Relaxed point defects in SeTeBe2 (Pca21)

Each is one defect in a periodic cell, named by the atoms that it adds and removes. Nearby atoms may have rearranged, and its site needn't be the most stable one. Unless it was free, the lattice is the bulk crystal's, which may come from another functional.

As in place of one Se atom (AsBe32Se15Te16, charge +1), loosely relaxed in r2SCAN+rVV10:
64
Lattice="6.5884 -7.619 0 -6.5884 -7.619 0 0 0 -12.5044" pbc="T T T"
Se -0.591 -14.328 -12.497
Te -0.55 -10.558 -12.501
Se -3.974 -8.613 -12.48
Be 2.673 -8.705 -10.278
Be -0.635 -14.176 -10.244
Be -3.973 -8.677 -10.23
Be -0.465 -10.61 -10.074
Be -3.794 -4.658 -10.088
Be 2.815 -4.641 -10.089
Be -0.461 -2.953 -10.081
Be -0.646 -6.56 -9.774
Se -1.663 -12.371 -9.367
Se 1.643 -10.481 -9.382
Te -1.683 -8.611 -9.367
Te 4.934 -8.577 -9.372
Te -4.955 -6.653 -9.363
Te 1.662 -6.672 -9.39
Se -1.672 -4.718 -9.355
Se 1.65 -2.869 -9.358
Be -1.694 -12.449 -7.122
Be 1.586 -10.359 -7.144
Be -1.719 -4.82 -7.096
Be 1.595 -2.718 -7.111
Be 5.039 -8.441 -6.957
Be -1.556 -8.435 -6.908
Be -4.863 -6.745 -6.941
Be 1.745 -6.74 -6.93
Te 3.823 -10.424 -6.268
Se 0.587 -8.542 -6.261
Se -2.714 -6.64 -6.25
Se 3.892 -6.639 -6.273
Te 0.543 -4.734 -6.267
Se 0.584 -0.927 -6.254
Te 0.544 -12.361 -6.247
Te -2.74 -10.426 -6.188
Be 0.691 -8.633 -4.005
Be -2.677 -6.471 -3.998
Be 3.977 -6.521 -4.022
Be 0.631 -1.025 -3.997
Be 3.76 -10.509 -3.851
Be 0.493 -12.234 -3.82
Be 0.489 -4.616 -3.842
Be -2.819 -10.583 -3.75
Te 1.721 -6.607 -3.173
Se -1.651 -4.665 -3.192
Se -1.62 -12.338 -3.111
Se 1.654 -10.442 -3.129
Te 4.958 -8.542 -3.115
Te -4.933 -6.632 -3.117
Se 1.656 -2.823 -3.113
Te -1.55 -8.417 -3.027
Be -1.634 -4.896 -0.981
Be -1.604 -12.548 -0.876
Be 1.702 -10.394 -0.887
Be 1.668 -2.805 -0.876
Be 1.572 -6.848 -0.76
Be 4.865 -8.517 -0.691
Be -5.052 -6.771 -0.694
Be -1.854 -8.625 -0.48
As -0.634 -6.834 -0.546
Se 2.727 -8.607 -0.023
Te -3.846 -4.788 -0.004
Te 2.728 -4.815 -0.019
Te -0.555 -2.927 -0.004

As in place of one Se atom (AsBe32Se15Te16, charge +2, atomic moments summing to 0.7 μB), loosely relaxed in r2SCAN+rVV10:
64
Lattice="6.5884 -7.619 0 -6.5884 -7.619 0 0 0 -12.5044" pbc="T T T"
Se -0.586 -14.322 -12.495
Te -0.532 -10.572 -12.493
Se -3.954 -8.615 -12.48
Te -3.821 -4.786 -12.502
Te -0.55 -2.937 -12.5
Be 2.666 -8.707 -10.267
Be -0.643 -14.174 -10.242
Be -3.978 -8.675 -10.229
Be -0.476 -10.617 -10.064
Be -3.804 -4.657 -10.075
Be 2.808 -4.636 -10.074
Be -0.474 -2.953 -10.068
Be -0.65 -6.555 -9.742
Se -1.669 -12.375 -9.358
Se 1.635 -10.476 -9.379
Te -1.687 -8.61 -9.371
Te 4.927 -8.567 -9.365
Te -4.963 -6.653 -9.358
Te 1.664 -6.669 -9.386
Se 1.643 -2.86 -9.358
Se -1.679 -4.714 -9.35
Be -1.706 -12.448 -7.117
Be 1.574 -10.358 -7.145
Be -1.729 -4.821 -7.094
Be 1.583 -2.721 -7.114
Be 5.032 -8.444 -6.951
Be -1.565 -8.435 -6.912
Be -4.871 -6.747 -6.939
Be 1.736 -6.744 -6.929
Te 3.816 -10.424 -6.269
Se 0.581 -8.543 -6.262
Se 3.884 -6.637 -6.267
Te 0.538 -4.736 -6.265
Se 0.582 -0.928 -6.252
Te 0.536 -12.358 -6.246
Te -2.747 -10.424 -6.186
Se -2.72 -6.64 -6.248
Be 0.683 -8.643 -4.017
Be -2.679 -6.47 -4.008
Be 3.987 -6.523 -4.033
Be 0.633 -1.025 -4.01
Be 3.76 -10.504 -3.863
Be 0.491 -4.615 -3.85
Be 0.496 -12.24 -3.826
Be -2.826 -10.593 -3.762
Te 1.702 -6.619 -3.161
Se -1.662 -4.663 -3.203
Se -1.634 -12.349 -3.108
Se 1.646 -10.447 -3.13
Te 4.952 -8.535 -3.107
Te -4.941 -6.639 -3.112
Se 1.645 -2.821 -3.115
Te -1.565 -8.427 -3.043
Be -1.598 -4.883 -1.008
Be -1.579 -12.548 -0.889
Be 1.732 -10.394 -0.905
Be 1.693 -2.791 -0.893
Be 1.62 -6.837 -0.755
Be 4.884 -8.508 -0.695
Be -5.027 -6.775 -0.701
Be -1.82 -8.636 -0.508
As -0.625 -6.826 -0.548
Se 2.727 -8.616 -0.01
Te 2.73 -4.796 -0.007

As in place of one Se atom (AsBe64Se31Te32, charge -1), relaxed in r2SCAN+rVV10:
128
Lattice="0 7.619 -12.5044 0 7.619 12.5044 13.1767 7.619 0" pbc="T T T"
Be 9.255 14.172 -10.249
Be 2.837 10.587 -10.085
Be 6.111 12.262 -10.086
Te 1.653 8.58 -9.374
Se 4.945 10.481 -9.366
Se 8.238 12.371 -9.379
Te 11.528 14.276 -9.373
Be 4.875 10.374 -7.145
Be 8.168 12.486 -7.142
Be 1.727 8.468 -6.953
Be 11.605 14.389 -6.951
Se 0.572 6.669 -6.256
Se 3.866 8.571 -6.252
Te 0.536 10.475 -6.258
Te 7.123 10.477 -6.254
Te 3.826 12.38 -6.257
Te 10.417 12.381 -6.256
Se 7.159 14.287 -6.259
Se 10.456 16.19 -6.263
Be 0.621 6.558 -3.993
Be 3.92 8.678 -3.993
Be 10.506 8.679 -3.989
Be 7.205 14.189 -3.991
Be 10.493 16.298 -4
Be 0.472 2.963 -3.82
Be 3.765 4.643 -3.828
Be 0.468 10.587 -3.824
Be 7.057 10.591 -3.822
Be 3.768 12.283 -3.828
Be 10.349 12.276 -3.821
Se 1.64 4.756 -3.123
Te 4.938 6.656 -3.118
Te 1.647 8.579 -3.118
Te 8.234 8.579 -3.118
Se 4.935 10.483 -3.124
Se 11.525 10.483 -3.121
Se 1.641 12.374 -3.122
Se 8.229 12.379 -3.121
Te 4.939 14.273 -3.115
Te 11.529 14.282 -3.118
Te 8.243 16.197 -3.117
Se 11.525 18.099 -3.125
Be 1.711 4.856 -0.877
Be 5.015 10.375 -0.878
Be 11.59 10.369 -0.879
Be 1.71 12.496 -0.878
Be 8.293 12.498 -0.873
Be 11.584 17.991 -0.879
Be 4.876 6.764 -0.689
Be 1.573 8.468 -0.692
Be 8.16 8.466 -0.692
Be 4.892 14.445 -0.673
Be 11.447 14.384 -0.689
Be 8.099 16.08 -0.674
Te 2.764 2.862 -0.008
Te 6.045 4.761 -0.008
Se 2.722 6.667 -0.003
Se 9.31 6.665 -0.002
Se 6.017 8.569 -0.003
Se 12.603 8.568 -0.001
Te 2.76 10.477 -0.008
Te 9.343 10.477 -0.006
Te 6.045 12.38 -0.008
Te 12.641 12.38 -0.006
Se 2.716 14.281 -0.004
Se 9.323 14.287 -0.003
As 6.021 16.188 -0.003
Se 12.607 16.187 -0.003
Te 9.35 18.085 -0.009
Te 12.641 19.995 -0.005
Be 5.963 16.301 2.19
Be 2.671 6.559 2.256
Be 5.962 8.678 2.255
Be 12.558 8.677 2.259
Be 2.682 14.177 2.251
Be 9.255 14.188 2.25
Be 12.553 16.296 2.257
Be 2.826 10.586 2.424
Be 9.41 10.588 2.425
Be 6.112 12.283 2.418
Be 12.708 12.275 2.425
Be 9.408 18.191 2.419
Be 12.708 19.887 2.425
Se 1.651 4.757 3.127
Te 4.941 6.659 3.13
Te 1.648 8.58 3.133
Te 8.235 8.578 3.13
Se 4.946 10.483 3.125
Se 11.534 10.483 3.126
Se 1.651 12.375 3.127
Se 8.239 12.378 3.125
Te 4.945 14.284 3.14
Te 11.528 14.278 3.135
Te 8.23 16.197 3.143
Se 11.534 18.1 3.129
Be 1.584 4.869 5.364
Be 4.877 10.37 5.362
Be 11.467 10.371 5.364
Be 1.584 12.486 5.364
Be 8.169 12.49 5.362
Be 11.467 17.988 5.367
Be 5.011 14.383 5.549
Be 5.014 6.769 5.553
Be 1.724 8.468 5.556
Be 8.308 8.468 5.554
Be 11.605 14.39 5.557
Be 8.315 16.087 5.551
Se 3.866 8.571 6.246
Te 7.124 10.479 6.243
Te 3.826 12.378 6.248
Te 10.416 12.381 6.25
Se 0.572 6.669 6.253
Te 0.535 10.476 6.251
Se 7.159 14.288 6.253
Se 10.458 16.19 6.257
Be 0.626 6.562 8.516
Be 3.929 8.677 8.513
Be 7.209 14.174 8.512
Be 7.051 10.573 8.682
Be 10.347 12.27 8.684
Te 1.653 8.579 9.391
Se 4.93 10.486 9.373
Se 8.227 12.371 9.383
Te 11.529 14.277 9.389
Be 5.037 10.313 11.633
Be 8.292 12.473 11.631
Be 1.581 8.469 11.821
Be 11.453 14.387 11.815

As in place of one Se atom (AsBe64Se31Te32, atomic moments summing to 0.7 μB), relaxed in r2SCAN+rVV10:
128
Lattice="0 7.619 -12.5044 0 7.619 12.5044 13.1767 7.619 0" pbc="T T T"
Be 9.26 14.172 -10.244
Be 2.832 10.589 -10.073
Be 6.111 12.271 -10.071
Te 1.65 8.579 -9.37
Se 4.942 10.494 -9.35
Se 8.24 12.373 -9.373
Te 11.533 14.275 -9.371
Be 4.874 10.376 -7.128
Be 8.173 12.486 -7.136
Be 1.72 8.47 -6.946
Be 11.604 14.388 -6.948
Se 0.568 6.669 -6.252
Te 7.126 10.477 -6.252
Te 10.422 12.379 -6.253
Se 7.158 14.284 -6.258
Se 10.454 16.188 -6.254
Se 3.861 8.571 -6.249
Te 0.533 10.478 -6.248
Te 3.823 12.384 -6.25
Be 0.623 6.556 -3.995
Be 3.919 8.681 -3.993
Be 10.511 8.676 -3.99
Be 7.213 14.169 -4.001
Be 10.506 16.293 -4.001
Be 0.474 2.964 -3.82
Be 3.767 4.655 -3.833
Be 0.472 10.584 -3.82
Be 7.063 10.581 -3.822
Be 3.768 12.273 -3.824
Be 10.356 12.265 -3.823
Se 1.642 4.758 -3.122
Te 4.94 6.664 -3.119
Te 1.643 8.576 -3.118
Te 8.24 8.573 -3.115
Se 4.939 10.482 -3.121
Se 11.53 10.476 -3.118
Se 1.64 12.378 -3.118
Se 8.236 12.371 -3.12
Te 4.946 14.279 -3.123
Te 11.525 14.277 -3.119
Te 8.235 16.187 -3.121
Se 11.518 18.095 -3.118
Be 1.726 4.864 -0.884
Be 5.013 10.363 -0.882
Be 11.608 10.361 -0.881
Be 1.725 12.49 -0.882
Be 8.311 12.475 -0.88
Be 11.596 17.975 -0.888
Be 4.874 6.775 -0.692
Be 1.577 8.469 -0.696
Be 8.167 8.46 -0.691
Be 4.943 14.409 -0.696
Be 11.463 14.378 -0.698
Be 8.152 16.044 -0.711
Te 2.782 2.865 0.001
Te 6.049 4.774 0.005
Se 2.721 6.67 0.001
Se 9.314 6.656 0.002
Se 6.023 8.569 0.001
Se 12.619 8.56 0.001
Te 2.758 10.478 0.003
Te 9.361 10.464 0
Te 6.063 12.358 0.001
Te 12.651 12.373 0
Se 2.744 14.284 0
Se 9.323 14.271 0.003
As 6.01 16.238 0.027
Se 12.604 16.184 0
Te 9.334 18.083 0.005
Te 12.638 19.988 0.001
Be 5.957 16.327 2.221
Be 2.669 6.56 2.26
Be 5.965 8.681 2.26
Be 12.558 8.676 2.26
Be 2.68 14.182 2.252
Be 9.259 14.172 2.257
Be 12.549 16.297 2.26
Be 2.821 10.586 2.432
Be 9.414 10.58 2.43
Be 6.117 12.275 2.431
Be 12.709 12.267 2.43
Be 9.402 18.198 2.43
Be 12.705 19.887 2.429
Se 1.652 4.761 3.134
Te 4.939 6.665 3.134
Te 1.643 8.578 3.132
Te 8.237 8.573 3.136
Se 4.942 10.481 3.13
Se 11.537 10.479 3.132
Se 1.653 12.379 3.129
Se 8.245 12.372 3.134
Te 4.949 14.285 3.138
Te 11.534 14.276 3.135
Te 8.235 16.185 3.141
Se 11.53 18.097 3.131
Be 1.579 4.87 5.371
Be 4.876 10.37 5.367
Be 11.467 10.369 5.369
Be 1.579 12.488 5.366
Be 8.173 12.486 5.371
Be 11.465 17.986 5.371
Be 5.012 6.771 5.556
Be 1.72 8.47 5.557
Be 8.308 8.466 5.557
Be 5.016 14.391 5.556
Be 11.606 14.389 5.56
Be 8.314 16.084 5.558
Se 3.863 8.571 6.248
Te 7.124 10.475 6.248
Te 3.825 12.382 6.242
Se 0.571 6.67 6.256
Te 0.534 10.477 6.254
Te 10.423 12.379 6.254
Se 7.16 14.285 6.257
Se 10.458 16.188 6.258
Be 0.625 6.563 8.516
Be 3.926 8.682 8.51
Be 7.212 14.175 8.513
Be 7.058 10.581 8.68
Be 10.349 12.271 8.684
Te 1.653 8.579 9.39
Se 4.933 10.495 9.364
Se 8.229 12.372 9.386
Te 11.529 14.274 9.39
Be 5.059 10.354 11.604
Be 8.297 12.476 11.624
Be 1.601 8.465 11.816
Be 11.461 14.382 11.812
